Relaxed structures from a DFT study of gaseous W(OMe)3; name: trimethoxotungsten

They can include metastable forms and fragments. An ion may have rearranged or come apart. Learned potentials proposed many of the starting structures.

The neutral form of W(OMe)3 (3 C, 9 H, 3 O and 1 W atoms, doublet), relaxed in ωB97X-D3(BJ):
16
pbc="F F F"
W -0.022 0.425 0.024
C 1.077 0.623 -2.975
O 0.398 0.573 -1.751
H 0.365 0.451 -3.798
H 1.543 1.613 -3.105
H 1.86 -0.153 -3.008
C 1.538 0.314 2.818
O 0.685 0.382 1.71
H 2.313 -0.453 2.655
H 2.023 1.29 2.979
H 0.956 0.051 3.715
C -2.567 -1.075 0.146
O -1.876 0.166 0.162
H -3.646 -0.869 0.246
H -2.397 -1.616 -0.799
H -2.251 -1.721 0.982

The cation of W(OMe)3 (3 C, 9 H, 3 O and 1 W atoms, charge +1, singlet), relaxed in ωB97X-D3(BJ):
16
pbc="F F F"
W 0.012 0.001 0.002
C 0.172 3.108 -0.786
O 0.103 1.721 -0.432
H 0.083 3.704 0.131
H 1.138 3.287 -1.275
H -0.657 3.322 -1.473
C -0.776 -0.855 2.993
O -0.423 -0.475 1.657
H -0.029 -1.577 3.35
H -0.779 0.046 3.621
H -1.774 -1.312 2.962
C 0.602 -2.251 -2.206
O 0.345 -1.243 -1.22
H 1.299 -1.838 -2.947
H -0.355 -2.513 -2.676
H 1.039 -3.123 -1.702

The anion of W(OMe)3 (3 C, 9 H, 3 O and 1 W atoms, charge -1, triplet), relaxed in ωB97X-D3(BJ):
16
pbc="F F F"
W -0.407 0.935 0.074
C 1.113 0.57 -2.496
O 0.343 1.388 -1.657
H 0.563 -0.333 -2.824
H 1.398 1.141 -3.405
H 2.045 0.223 -2.009
C 1.511 0.366 2.316
O 0.619 1.248 1.69
H 2.355 0.081 1.658
H 1.935 0.853 3.22
H 1.021 -0.573 2.638
C -2.501 -1.219 0.157
O -2.174 0.144 0.19
H -3.603 -1.334 0.24
H -2.179 -1.708 -0.782
H -2.039 -1.783 0.991
